LaPdGa2 (Cmcm)

LaPdGa2 was derived from LaPtGa2 (Cmcm; itself a constructed crystal) by replacing Pt by Pd.

How was it computed?
Structure relaxed by r2SCAN in the program VASP. Relaxed separately: PBEsol (VASP), the machine-learned potential PET-MAD-S 1.6 and BEEF-vdW (VASP).

Computing times, on virtual CPUs of a shared Intel Xeon server
Method | k-points | One run
r2SCAN (VASP) | 9×9×9 | 2.9 min on 12 CPUs
PBEsol (VASP) | 9×9×9 | 2.4 min on 6 CPUs
BEEF-vdW (VASP) | 9×9×9 | 2.2 min on 8 CPUs
PET-MAD-S 1.6 | n/a | under 1 s on 1 CPU
One run is the wall time to compute the 8-atom cell from scratch, at fixed geometry with those k-points, plus any analysis of its bands, orbitals and charges, which differs between methods.

BEEF-vdW is a GGA with nonlocal correlation for dispersion forces, fitted with surface chemistry in mind. The density of states is a broadened average over interpolated bands, and can be 20% or more from the value at the Fermi level itself.

Where are the atoms?
data_LaPdGa2
_symmetry_space_group_name_H-M 'Cmcm'
_symmetry_Int_Tables_number 63
_cell_length_a 4.417
_cell_length_b 17.946
_cell_length_c 4.305
_cell_angle_alpha 90
_cell_angle_beta 90
_cell_angle_gamma 90
loop_
_atom_site_label
_atom_site_fract_x
_atom_site_fract_y
_atom_site_fract_z
Ga1 0 0.4637 0.25
Ga2 0 0.2486 0.75
La1 0 0.1079 0.25
Pd1 0 0.3242 0.25

What does the calculation predict?
Property | Method and value
Formation energy (eV/atom) | r2SCAN gives −0.858, PBEsol gives −0.793, PET-MAD-S 1.6 gives −0.846, BEEF-vdW gives −0.756
Volume per atom (Å³) | r2SCAN gives 21.33, PBEsol gives 20.73, PET-MAD-S 1.6 gives 21.37, BEEF-vdW gives 22.04
Bulk modulus (GPa) | PET-MAD-S 1.6 gives 71
Density of states at E_F (states/eV per atom) | r2SCAN gives 0.61, PBEsol gives 0.71, BEEF-vdW gives 0.74

It has no band gap in r2SCAN.

What is known of its stability?
At 0 K, PET-MAD-S 1.6 finds no imaginary vibration in a supercell of 32 atoms.